Relaxed structures: Ag(111) on Nb-ended Nb2AlC(0001) (211 MAX structure)

The metal film is strained to fit the substrate, and the learned potential PET-MAD placed it. DFT then relaxed the substrate's upper half and the film's two nearest planes, with the rest of the film rigid.

The substrate's slab alone (20 Al, 20 C and 40 Nb atoms), relaxed in r2SCAN+rVV10:
80
Lattice="6.1979 5.3676 0 -9.2969 5.3676 0 0 0 32.4369" pbc="T T F"
Al -3.099 1.789 5.5
Al 0 1.789 5.5
Al -7.747 4.473 5.5
Al -4.648 4.473 5.5
Al -1.549 4.473 5.5
Al 1.55 4.473 5.5
Al 4.649 4.473 5.5
Al -6.198 7.157 5.5
Al -3.099 7.157 5.5
Al 0 7.157 5.5
Nb -1.547 0.896 7.708
Nb -6.195 3.58 7.708
Nb -3.096 3.58 7.708
Nb 0.003 3.58 7.708
Nb 3.102 3.58 7.708
Nb -7.745 6.263 7.708
Nb -4.646 6.263 7.708
Nb -1.547 6.263 7.708
Nb 1.552 6.263 7.708
Nb -3.096 8.947 7.708
C 0.001 0.001 8.96
C -4.647 2.684 8.96
C -1.548 2.684 8.96
C 1.551 2.684 8.96
C -6.197 5.368 8.96
C -3.098 5.368 8.96
C 0.001 5.368 8.96
C 3.1 5.368 8.96
C -4.647 8.052 8.96
C -1.548 8.052 8.96
Nb -3.099 1.789 10.206
Nb 0 1.789 10.206
Nb -7.747 4.473 10.206
Nb -4.648 4.473 10.206
Nb -1.55 4.473 10.206
Nb 1.549 4.473 10.206
Nb 4.648 4.473 10.206
Nb -6.198 7.157 10.206
Nb -3.099 7.157 10.206
Nb 0 7.157 10.206
Al -1.55 0.895 12.439
Al -6.198 3.578 12.439
Al -3.099 3.578 12.439
Al 0 3.578 12.439
Al 3.099 3.578 12.439
Al -7.747 6.262 12.439
Al -4.648 6.262 12.439
Al -1.55 6.262 12.439
Al 1.549 6.262 12.439
Al -3.099 8.946 12.439
Nb 0 1.787 14.69
Nb -4.648 4.471 14.69
Nb -1.549 4.471 14.69
Nb 1.55 4.471 14.69
Nb 4.649 4.471 14.69
Nb -6.197 7.155 14.69
Nb -3.099 7.155 14.69
Nb 0 7.155 14.69
Nb 3.099 7.155 14.69
Nb -1.549 9.839 14.69
C -1.549 2.682 15.952
C 1.55 2.682 15.952
C -6.197 5.366 15.952
C -3.098 5.366 15.952
C 0.001 5.366 15.952
C 3.1 5.366 15.952
C -4.647 8.05 15.952
C -1.549 8.05 15.952
C 1.55 8.05 15.952
C -3.098 10.733 15.952
Nb -3.098 3.577 17.129
Nb 0.001 3.577 17.129
Nb 3.1 3.577 17.129
Nb -7.746 6.26 17.129
Nb -4.647 6.26 17.129
Nb -1.548 6.26 17.129
Nb 1.551 6.26 17.129
Nb 4.65 6.26 17.129
Nb -3.098 8.944 17.129
Nb 0.001 8.944 17.129

The strained film alone (48 Ag atoms), relaxed in r2SCAN+rVV10:
48
Lattice="6.1979 5.3676 0 -9.2969 5.3676 0 0 0 32.4369" pbc="T T F"
Ag 0.183 1.624 19.392
Ag -2.658 2.519 19.392
Ag -5.498 3.413 19.392
Ag 2.249 3.413 19.392
Ag -0.592 4.308 19.392
Ag -3.432 5.203 19.392
Ag 4.315 5.203 19.392
Ag -6.273 6.097 19.392
Ag 1.474 6.097 19.392
Ag -1.366 6.992 19.392
Ag -4.207 7.886 19.392
Ag -2.141 9.676 19.392
Ag -1.436 1.453 21.77
Ag 0.63 3.242 21.77
Ag -2.211 4.137 21.77
Ag -5.051 5.031 21.77
Ag 2.696 5.031 21.77
Ag -7.892 5.926 21.77
Ag -0.145 5.926 21.77
Ag -2.986 6.821 21.77
Ag -5.826 7.715 21.77
Ag 1.921 7.715 21.77
Ag -0.92 8.61 21.77
Ag -3.76 9.504 21.77
Ag -0.2 0.383 24.133
Ag 1.865 2.172 24.133
Ag -0.975 3.066 24.133
Ag -3.816 3.961 24.133
Ag 3.931 3.961 24.133
Ag -6.657 4.856 24.133
Ag 1.091 4.856 24.133
Ag -1.75 5.75 24.133
Ag -4.591 6.645 24.133
Ag 3.157 6.645 24.133
Ag 0.316 7.539 24.133
Ag -2.525 8.434 24.133
Ag 0.23 1.874 26.486
Ag -2.611 2.768 26.486
Ag -5.452 3.663 26.486
Ag 2.296 3.663 26.486
Ag -0.545 4.557 26.486
Ag -3.386 5.452 26.486
Ag 4.362 5.452 26.486
Ag -6.226 6.347 26.486
Ag 1.521 6.347 26.486
Ag -1.32 7.241 26.486
Ag -4.16 8.136 26.486
Ag -2.094 9.925 26.486
